Relaxed surfaces of TcGa31Sn8Te7ISb16 (Cm)

Miller indices refer to the conventional cell with roughly a = 17.4 Å, b = 17.4 Å, c = 12.3 Å, beta = 90.1°. A slab's termination, or an adsorbate's site, needn't be the most stable one. Unless it was free, the lattice is the bulk crystal's, which may come from another functional.

A (100) slab (62 Ga, 2 I, 32 Sb, 16 Sn, 2 Tc and 14 Te atoms, net moment 4 μB), relaxed in r2SCAN+rVV10 with the first 64 atoms held:
128
Lattice="12.349 0 0 0 17.3253 0 0 0 29.9204" pbc="T T F"
Tc 10.898 0 11.578
Ga 4.648 0 11.749
Ga 4.622 8.663 11.745
Ga 10.763 4.266 11.783
Sb 3.093 6.499 11.832
Sb 9.274 6.476 11.841
Sb 3.093 10.826 11.832
Sb 9.274 10.849 11.841
Ga 10.763 13.059 11.783
Sb 9.338 2.018 11.903
Sb 3.116 2.16 11.877
Ga 4.626 4.341 11.924
Ga 10.786 8.663 11.877
Ga 4.626 12.985 11.924
Sb 3.116 15.165 11.877
Sb 9.338 15.307 11.903
Sn 12.156 0 13.838
Te 6.164 0 14.025
Ga 1.489 2.033 13.989
Ga 7.752 2.228 14.006
Te -0.001 4.333 14.008
Sn 6.198 4.313 13.995
Ga 7.738 6.412 14.004
Ga 1.563 6.561 13.999
Sn 0.02 8.663 13.952
Te 6.186 8.663 13.993
Ga 1.563 10.764 13.999
Ga 7.738 10.913 14.004
Te -0.001 12.992 14.008
Sn 6.198 13.012 13.995
Ga 7.752 15.097 14.006
Ga 1.489 15.292 13.989
Ga 10.638 8.663 15.895
Ga 10.772 0 16.064
Ga 4.627 4.287 16.07
Sb 3.14 6.479 16.127
Sb 3.14 10.846 16.127
Ga 4.627 13.038 16.07
Sb 3.043 2.155 16.157
Sb 9.243 2.167 16.193
Ga 10.779 4.328 16.243
Sb 9.222 6.473 16.204
Ga 4.643 8.663 16.249
Sb 9.222 10.852 16.204
Ga 10.779 12.998 16.243
Sb 3.043 15.17 16.157
Sb 9.243 15.158 16.193
Ga 4.58 0 16.259
I 0.153 8.663 18.175
Sn 6.155 0 18.338
Te 12.324 0 18.316
Ga 1.532 2.247 18.339
Te 6.151 4.337 18.349
Ga 1.718 6.223 18.323
Sn 6.177 8.663 18.343
Ga 1.718 11.102 18.323
Te 6.151 12.988 18.349
Ga 1.532 15.079 18.339
Ga 7.711 2.093 18.354
Sn 12.293 4.321 18.363
Ga 7.739 6.578 18.417
Ga 7.739 10.747 18.417
Sn 12.293 13.004 18.363
Ga 7.711 15.232 18.354
Sb 3.046 2.114 7.225
Sb 3.046 15.211 7.225
Sb 9.07 6.387 7.277
Sb 2.879 6.576 7.261
Sb 2.879 10.749 7.261
Sb 9.07 10.938 7.277
Sb 9.152 2.064 7.408
Sb 9.152 15.262 7.408
Ga 4.43 0 8.041
Ga 10.417 4.247 8.046
Ga 4.125 4.381 7.958
Ga 4.282 8.663 8.025
Ga 10.202 8.663 7.975
Ga 4.125 12.945 7.958
Ga 10.417 13.078 8.046
Ga 9.927 0 9.028
I 0.44 0 9.534
Ga 1.862 2.467 9.583
Ga 1.611 6.419 9.616
Ga 7.805 6.579 9.614
Te 0.014 8.663 9.626
Ga 7.805 10.746 9.614
Ga 1.611 10.907 9.616
Ga 1.862 14.858 9.583
Ga 7.816 2.177 9.675
Sn 0.036 4.334 9.717
Te 6.179 4.37 9.69
Sn 6.245 8.663 9.705
Sn 0.036 12.992 9.717
Te 6.179 12.955 9.69
Ga 7.816 15.148 9.675
Sn 6.342 0 9.775
Ga 4.609 0 20.448
Ga 4.576 8.663 20.409
Sb 9.261 2.144 20.494
Sb 3.082 2.172 20.499
Ga 10.694 4.354 20.456
Sb 9.446 6.69 20.512
Sb 9.446 10.635 20.512
Ga 10.694 12.971 20.456
Sb 3.082 15.154 20.499
Sb 9.261 15.181 20.494
Sb 3.03 6.521 20.579
Sb 3.03 10.804 20.579
Ga 10.857 0 20.705
Ga 4.622 4.352 20.762
Ga 4.622 12.974 20.762
Tc 11.299 8.663 21.002
Ga 0.49 6.749 21.498
Ga 0.49 10.577 21.498
Ga 7.344 6.335 22.069
Ga 7.344 10.991 22.069
Ga 1.039 2.007 22.168
Ga 7.235 2.358 22.165
Ga 7.235 14.967 22.165
Ga 1.039 15.318 22.168
Te 6.062 0 22.742
Te 12.2 4.389 22.699
Te 6.111 8.663 22.66
Te 12.2 12.936 22.699
Sn 11.943 0 23.182
Sn 5.864 4.4 23.153
Sn 5.864 12.925 23.153
Sn 11.456 8.663 23.492

A (100) slab (62 Ga, 2 I, 32 Sb, 16 Sn, 2 Tc and 14 Te atoms, net moment 2 μB), relaxed in r2SCAN+rVV10 with the first 64 atoms held:
128
Lattice="12.349 0 0 0 17.3253 0 0 0 29.8739" pbc="T T F"
Sn 12.156 0 11.558
Te 6.164 0 11.745
Ga 1.489 2.033 11.709
Ga 7.752 2.228 11.726
Te -0.001 4.333 11.728
Sn 6.198 4.313 11.715
Ga 7.738 6.412 11.724
Ga 1.563 6.561 11.719
Sn 0.02 8.663 11.672
Te 6.186 8.663 11.713
Ga 1.563 10.764 11.719
Ga 7.738 10.913 11.724
Te -0.001 12.992 11.728
Sn 6.198 13.012 11.715
Ga 7.752 15.097 11.726
Ga 1.489 15.292 11.709
Ga 10.638 8.663 13.615
Ga 10.772 0 13.784
Ga 4.627 4.287 13.79
Sb 3.14 6.479 13.847
Sb 3.14 10.846 13.847
Ga 4.627 13.038 13.79
Sb 3.043 2.155 13.877
Sb 9.243 2.167 13.913
Sb 9.222 6.473 13.924
Sb 9.222 10.852 13.924
Sb 3.043 15.17 13.877
Sb 9.243 15.158 13.913
Ga 4.58 0 13.979
Ga 10.779 4.328 13.963
Ga 4.643 8.663 13.969
Ga 10.779 12.998 13.963
I 0.153 8.663 15.895
Te 12.324 0 16.036
Ga 1.718 6.223 16.043
Ga 1.718 11.102 16.043
Sn 6.155 0 16.058
Ga 7.711 2.093 16.074
Ga 1.532 2.247 16.059
Te 6.151 4.337 16.069
Sn 12.293 4.321 16.083
Ga 7.739 6.578 16.136
Sn 6.177 8.663 16.063
Ga 7.739 10.747 16.136
Te 6.151 12.988 16.069
Sn 12.293 13.004 16.083
Ga 1.532 15.079 16.059
Ga 7.711 15.232 16.074
Tc 10.863 8.663 17.973
Ga 4.586 0 18.14
Ga 4.612 8.663 18.144
Sb 3.057 2.163 18.227
Sb 9.238 2.186 18.236
Ga 10.728 4.396 18.178
Ga 10.728 12.929 18.178
Sb 9.238 15.139 18.236
Sb 3.057 15.162 18.227
Ga 10.751 0 18.272
Ga 4.59 4.322 18.319
Sb 3.08 6.502 18.272
Sb 9.302 6.645 18.298
Sb 9.302 10.681 18.298
Sb 3.08 10.823 18.272
Ga 4.59 13.003 18.319
Sn 5.848 0 6.887
Sn 11.89 4.382 6.873
Sn 5.824 8.663 6.866
Sn 11.89 12.943 6.873
I 0.353 0 7.16
Te 6.143 4.315 7.348
Te 12.276 8.663 7.299
Te 6.143 13.011 7.348
Ga 1.234 2.667 7.92
Ga 1.065 6.292 7.906
Ga 7.273 6.693 7.906
Ga 7.273 10.632 7.906
Ga 1.065 11.033 7.906
Ga 1.234 14.658 7.92
Ga 7.312 1.942 7.963
Ga 7.312 15.384 7.963
Tc 10.987 0 9.237
Ga 4.712 0 9.318
Ga 4.683 8.663 9.315
Ga 10.817 4.248 9.387
Ga 10.817 13.078 9.387
Sb 9.394 1.969 9.631
Sb 3.153 2.178 9.631
Ga 4.664 4.35 9.618
Sb 3.111 6.494 9.556
Sb 9.301 6.477 9.57
Ga 10.807 8.663 9.58
Sb 3.111 10.831 9.556
Sb 9.301 10.848 9.57
Ga 4.664 12.975 9.618
Sb 3.153 15.147 9.631
Sb 9.394 15.357 9.631
Sn 12.249 8.663 20.143
Sn 0.01 0 20.327
Te 6.169 0 20.394
Sn 6.196 4.331 20.37
Te 12.338 4.319 20.406
Ga 1.514 6.604 20.443
Te 6.151 8.663 20.429
Ga 1.514 10.722 20.443
Sn 6.196 12.995 20.37
Te 12.338 13.007 20.406
Ga 1.587 2.073 20.452
Ga 7.762 2.245 20.463
Ga 7.761 6.416 20.469
Ga 7.761 10.909 20.469
Ga 7.762 15.08 20.463
Ga 1.587 15.252 20.452
Ga 10.42 0 22.033
Ga 4.212 4.341 22.025
Ga 3.98 8.663 22.038
Ga 10.403 8.663 21.969
Ga 4.212 12.984 22.025
Ga 4.035 0 22.059
Ga 10.194 4.328 22.058
Ga 10.194 12.997 22.058
Sb 9.034 2.094 22.807
Sb 2.854 2.223 22.797
Sb 2.804 6.437 22.779
Sb 9.044 6.561 22.803
Sb 9.044 10.765 22.803
Sb 2.804 10.888 22.779
Sb 2.854 15.102 22.797
Sb 9.034 15.231 22.807

A (11-1) slab (62 Ga, 2 I, 32 Sb, 16 Sn, 2 Tc and 14 Te atoms, net moment 2.7 μB), relaxed in r2SCAN+rVV10 with the first 64 atoms held:
128
Lattice="12.2597 0 0 -0.0181 17.3758 0 0 0 29.9364" pbc="T T F"
Ga 1.609 4.261 11.725
Ga 7.804 4.291 11.75
Sb 9.376 6.446 11.692
Ga 1.483 8.539 11.743
Sb 9.195 15.138 11.705
Sn 3.079 2.116 11.768
Sn 9.229 2.11 11.767
Sb 3.109 6.441 11.797
Ga 7.698 8.516 11.757
Te 3.071 10.765 11.772
Te 9.221 10.785 11.784
Ga 1.496 12.998 11.815
Ga 7.636 12.998 11.796
Sb 3.084 15.121 11.78
Ga 1.62 17.328 11.829
Ga 7.734 17.352 11.803
Ga 10.934 15.101 13.676
Ga 10.706 2.041 13.91
Ga 4.534 2.053 13.926
Sb 6.182 8.59 13.948
Sn 6.122 12.927 13.918
Ga 4.666 15.09 13.91
Sb 6.109 17.313 13.901
Te 6.178 4.248 13.963
Te 0.053 4.254 13.976
Ga 4.591 6.473 13.993
Ga 10.72 6.479 13.966
Sb 0.047 8.598 13.976
Ga 4.658 10.768 13.999
Ga 10.811 10.788 14.003
Sn 0.051 12.917 13.991
Sb 0.051 17.321 13.968
I 9.11 15.133 15.933
Ga 7.504 0.155 16.13
Sb 9.275 2.096 16.141
Sn 3.105 6.404 16.136
Sn 9.244 6.411 16.106
Ga 1.633 8.557 16.099
Ga 7.762 8.552 16.08
Sb 3.092 10.767 16.147
Ga 7.502 12.672 16.11
Te 3.103 15.096 16.138
Sb 3.093 2.035 16.159
Ga 1.638 4.248 16.209
Ga 7.763 4.274 16.195
Sb 9.272 10.733 16.161
Ga 1.486 12.893 16.179
Ga 1.459 17.287 16.234
Tc 10.585 15.01 18.127
Ga 10.735 6.322 18.238
Ga 10.864 1.935 18.279
Ga 4.707 2.01 18.268
Sb 0.048 4.181 18.326
Sb 6.177 4.216 18.317
Ga 4.583 6.333 18.283
Te 0.048 8.566 18.325
Te 6.169 8.566 18.302
Ga 4.583 10.792 18.343
Ga 10.768 10.84 18.366
Sb 6.177 12.913 18.364
Sb -0.014 13.062 18.375
Ga 4.685 15.104 18.364
Sn 12.181 17.031 18.368
Sn 6.176 17.24 18.358
I 9.095 6.876 6.851
Sn 9.521 15.198 6.923
Sn 3.429 15.078 6.963
Sb 9.547 2.161 7.229
Sb 3.223 10.735 7.249
Sb 9.513 11.016 7.175
Sb 3.271 2.196 7.286
Te 3.16 6.453 7.424
Ga 2.038 13.01 7.921
Ga 8.164 13.167 7.92
Ga 2.159 17.214 7.886
Ga 8.283 17.324 7.888
Ga 7.957 9.159 7.974
Ga 1.888 4.245 8.14
Ga 1.825 8.709 8.146
Ga 8.814 4.272 8.627
Tc 10.292 6.273 9.24
Ga 10.59 15.021 9.388
Ga 10.837 10.679 9.489
Ga 4.65 10.798 9.485
Ga 4.457 15.099 9.454
Ga 10.753 2.026 9.603
Ga 4.599 2.216 9.625
Sb 6.269 4.284 9.579
Sb 0.016 12.927 9.622
Sb 6.135 13.001 9.609
Te 0.06 17.205 9.645
Te 6.139 17.327 9.614
Sb 12.056 4.38 9.748
Ga 4.709 6.411 9.655
Sn 12.031 8.305 9.707
Sn 6.089 8.631 9.691
Sb 9.218 15.093 20.288
Sb 9.247 6.36 20.447
Sn 3.023 10.702 20.449
Sn 9.163 10.701 20.444
Te 3.106 2.04 20.473
Te 9.255 2.066 20.479
Sb 3.1 6.352 20.488
Ga 1.589 12.88 20.506
Ga 7.756 12.886 20.501
Sb 3.05 15.08 20.458
Ga 1.45 17.224 20.53
Ga 7.648 17.242 20.518
Ga 7.543 4.288 20.637
Ga 1.596 8.528 20.639
Ga 7.733 8.531 20.604
Ga 1.412 4.262 20.654
Ga 11.185 15.179 22.002
Ga 5.014 10.598 22.094
Ga 11.126 10.581 22.11
Ga 5.093 15.17 22.074
Ga 5.231 2.124 22.21
Ga 11.347 2.154 22.242
Ga 5.107 6.334 22.202
Ga 11.24 6.342 22.193
Te 0.108 12.909 22.757
Te 6.278 12.901 22.773
Sb 0.255 8.546 22.938
Sb 6.393 8.543 22.904
Sb 0.26 17.226 22.913
Sb 6.448 17.224 22.911
Sn 0.378 4.279 23.144
Sn 6.505 4.263 23.121

A (111) slab (62 Ga, 2 I, 32 Sb, 16 Sn, 2 Tc and 14 Te atoms), relaxed in r2SCAN+rVV10 with the first 64 atoms held:
128
Lattice="12.2597 0 0 -0.0535 17.4262 0 0 0 30.0005" pbc="T T F"
Sn 12.092 17.369 11.596
Ga 1.411 15.283 11.744
Ga 7.627 15.268 11.721
Ga 1.424 2.079 11.836
Sb 6.074 4.412 11.845
Ga 1.584 6.484 11.845
Te -0.023 8.701 11.819
Te 6.098 8.725 11.818
Ga 1.562 10.927 11.793
Ga 7.691 10.946 11.788
Sb -0.024 13.05 11.819
Sb 6.111 13.078 11.81
Sn 6.087 17.381 11.804
Sb 0.015 4.345 11.853
Ga 7.699 6.51 11.869
Ga 7.451 2.185 12.079
Ga 10.811 0.049 13.875
Ga 4.653 0.06 13.95
Ga 10.653 4.419 13.949
Sb 3.04 2.169 13.96
Sb 9.222 2.188 14.02
Ga 4.481 4.403 13.961
Sn 3.026 6.561 14.009
Sn 9.176 6.562 14.002
Ga 4.511 8.699 14.044
Sb 3.021 10.895 14.003
Sb 9.201 10.88 13.969
Ga 4.587 13.043 13.989
Ga 10.74 13.039 14.009
Te 3 15.27 13.97
Te 9.15 15.258 13.99
Ga 10.696 8.677 14.093
Ga 7.431 10.946 15.908
Sb 12.254 0.018 16.121
Ga 1.414 10.878 16.13
Sn -0.02 13.067 16.138
Sn 6.051 13.14 16.147
Sb 6.124 0.028 16.156
Ga 1.585 2.135 16.173
Ga 7.71 2.149 16.199
Te 0 4.368 16.163
Te 6.124 4.382 16.156
Ga 1.556 6.619 16.153
Ga 7.75 6.595 16.183
Sb 6.106 8.694 16.165
Ga 1.425 15.243 16.203
Ga 7.565 15.262 16.203
Sb 12.174 8.683 16.314
Ga 4.529 0.077 18.273
Ga 10.682 0.122 18.261
Sn 3.051 2.224 18.328
Sn 9.19 2.254 18.335
Sb 3.056 6.564 18.334
Sb 9.322 6.668 18.338
Tc 10.514 8.946 18.261
Te 3.032 10.935 18.332
Ga 4.595 13.164 18.31
Ga 10.863 13.398 18.32
Sb 3.013 15.294 18.326
Sb 9.124 15.369 18.342
Ga 4.537 4.367 18.382
Ga 10.666 4.394 18.388
Ga 4.613 8.71 18.356
I 9.039 11.141 18.368
Sb 11.221 17.253 6.469
Sn 5.841 4.366 7.053
Sb 5.859 8.703 7.188
Sb 11.987 8.72 7.209
Sn 0.07 4.173 7.347
Sb 5.856 17.265 7.259
Te 6.035 13.072 7.412
Te 12.077 13.134 7.45
Ga 7.016 2.149 7.895
Ga 7.143 6.514 7.918
Ga 1.055 6.578 7.974
Ga 7.246 10.742 8.02
Ga 1.081 10.83 8.031
Ga 7.31 15.296 8.186
Ga 0.447 1.75 8.559
Ga 0.522 15.576 8.61
Tc 11.074 17.326 8.899
Ga 4.72 4.378 9.501
Ga 4.537 8.727 9.503
Ga 10.671 8.69 9.529
Te 3.026 2.154 9.627
Ga 10.918 4.558 9.562
Sb 9.141 6.528 9.644
Sb 2.988 15.273 9.608
Ga 4.597 17.382 9.649
I 9.314 1.968 9.683
Sb 3.08 6.509 9.661
Sn 9.214 10.841 9.674
Sn 3.088 10.891 9.664
Ga 10.626 13.001 9.698
Ga 4.5 13.081 9.666
Sb 9.418 15.343 9.742
Sn 12.225 8.717 20.167
Sb 6.204 4.429 20.449
Te 12.255 0.043 20.48
Te 6.119 0.069 20.493
Ga 1.645 2.236 20.538
Ga 7.768 2.261 20.533
Sb 0.066 4.385 20.459
Ga 1.494 6.614 20.485
Ga 7.707 6.621 20.459
Sn 6.181 8.751 20.47
Sb -0.022 13.147 20.55
Ga 1.403 10.892 20.588
Sb 6.015 13.221 20.57
Ga 1.655 15.262 20.662
Ga 7.762 15.286 20.685
Ga 7.37 11.01 20.993
Ga 10.331 8.891 21.967
Ga 4.172 4.326 22.085
Ga 10.298 4.321 22.094
Ga 4.17 8.875 22.094
Ga 3.953 13.175 22.247
Ga 10.181 13.197 22.215
Ga 10.114 17.392 22.249
Ga 3.988 17.386 22.275
Te 2.93 6.566 22.783
Te 9.097 6.581 22.787
Sb 2.836 2.259 22.939
Sb 8.957 2.255 22.937
Sb 2.739 10.901 22.898
Sb 9.036 10.936 23.007
Sn 2.625 15.296 23.175
Sn 8.811 15.273 23.164

A (010) slab (62 Ga, 2 I, 32 Sb, 16 Sn, 2 Tc and 14 Te atoms, net moment 2 μB), relaxed in r2SCAN+rVV10 with the first 64 atoms held:
128
Lattice="12.349 0 0 0.071 17.3502 0 0 0 29.9387" pbc="T T F"
Sn 0.02 0.048 11.616
Te 6.186 0.007 11.616
Ga 10.786 2.124 11.616
Ga 4.622 2.255 11.616
Sn 6.19 4.338 11.616
Te 12.36 4.36 11.616
Ga 4.615 6.417 11.616
Ga 10.808 6.611 11.616
Te 6.199 8.65 11.616
Sn 12.191 8.837 11.616
Ga 4.683 10.927 11.616
Tc 10.934 11.097 11.616
Sn 6.248 13.008 11.616
I 0.224 13.176 11.616
Ga 4.714 15.102 11.616
Ga 10.709 15.456 11.616
Ga 1.525 8.687 13.649
Sb 9.373 10.773 13.634
Ga 1.563 0.002 13.718
Ga 7.747 4.321 13.709
Ga 7.81 12.934 13.701
Sb 3.093 2.169 13.78
Sb 9.274 2.16 13.803
Sb 3.078 6.519 13.771
Sb 9.278 6.483 13.783
Ga 7.788 8.67 13.845
Sb 3.152 10.798 13.777
Sb 9.293 15.147 13.806
Sb 3.211 15.224 13.8
Ga 1.568 4.337 13.863
Ga 7.809 17.346 13.866
Ga 1.789 13.028 14.056
Ga 4.626 2.077 15.938
Sn 12.328 4.313 15.937
Ga 10.815 6.433 15.944
Ga 4.662 6.605 15.904
Te 0.035 8.667 15.949
Sn 6.234 8.68 15.93
Ga 10.799 10.892 15.883
Te 6.222 13.002 15.942
Te 0.07 17.342 15.946
Sn 6.198 0.005 15.966
Ga 10.763 2.217 16.013
Te 6.187 4.327 15.954
Ga 4.661 10.752 15.957
Sn 12.364 12.988 15.958
Ga 10.85 15.108 15.951
Ga 4.698 15.28 15.992
Ga 1.754 4.352 17.839
Ga 7.774 8.671 18.029
Ga 1.603 13.012 18.032
Sb 3.116 2.123 18.119
Sb 3.175 6.549 18.095
Sb 9.258 6.472 18.089
Sb 3.128 10.844 18.116
Sb 9.309 10.835 18.093
Sb 3.114 15.194 18.124
Sb 9.314 15.158 18.112
Ga 7.823 17.345 18.051
Ga 1.489 0.012 18.246
Ga 7.774 4.259 18.194
Ga 1.599 8.677 18.177
Ga 7.782 12.996 18.186
Sb 9.338 2.098 18.261
Sn 6.597 0.052 6.725
Sn 6.605 8.617 6.728
Sn 0.282 12.932 6.716
Sn 0.38 4.314 6.755
Te 6.223 4.347 7.238
Te 0.109 8.632 7.206
Te 6.341 12.982 7.22
Te 0.14 17.33 7.224
Ga 5.251 15.399 7.738
Ga 5.08 1.968 7.774
Ga 11.258 2.361 7.79
Ga 11.266 6.28 7.776
Ga 5.069 6.735 7.796
Ga 5.175 10.59 7.759
Ga 11.348 14.969 7.82
Ga 11.262 10.96 7.901
Ga 1.836 13.03 8.855
Ga 1.493 4.35 9.222
Ga 7.683 8.654 9.221
Ga 7.727 17.342 9.218
Sb 3.147 10.796 9.439
Sb 9.266 15.14 9.431
Sb 3.213 15.229 9.416
Ga 1.546 0.001 9.493
Sb 3.062 2.177 9.461
Sb 9.23 2.153 9.463
Ga 7.716 4.327 9.501
Sb 3.039 6.536 9.48
Sb 9.246 6.484 9.458
Ga 1.486 8.703 9.544
Ga 7.786 12.929 9.515
Sb 9.305 10.741 9.664
Sn 12.075 0.173 20.229
Sn 6.183 4.328 20.248
Sn 12.339 8.672 20.23
Sn 6.175 13.067 20.238
Te 6.272 0.011 20.35
Ga 4.665 2.192 20.301
I 12.24 4.168 20.251
Ga 4.648 6.433 20.328
Ga 10.654 6.679 20.324
Te 6.205 8.71 20.287
Ga 10.755 10.759 20.329
Ga 4.617 10.966 20.33
Te 0.066 12.961 20.279
Ga 4.658 15.19 20.302
Ga 10.88 15.204 20.291
Tc 10.356 2.149 20.787
Ga 9.01 0.174 21.395
Ga 1.781 0.004 21.832
Ga 2.28 4.304 21.93
Ga 8.197 4.456 21.879
Ga 1.928 8.718 21.925
Ga 8.333 8.816 21.946
Ga 2.199 13.017 21.927
Ga 8.153 13.189 21.896
Sb 3.296 2.016 22.61
Sb 3.31 6.599 22.645
Sb 9.613 15.232 22.63
Sb 3.296 15.294 22.609
Sb 9.506 6.581 22.709
Sb 3.355 10.785 22.685
Sb 9.506 11.044 22.669
Sb 9.524 2.574 23.14
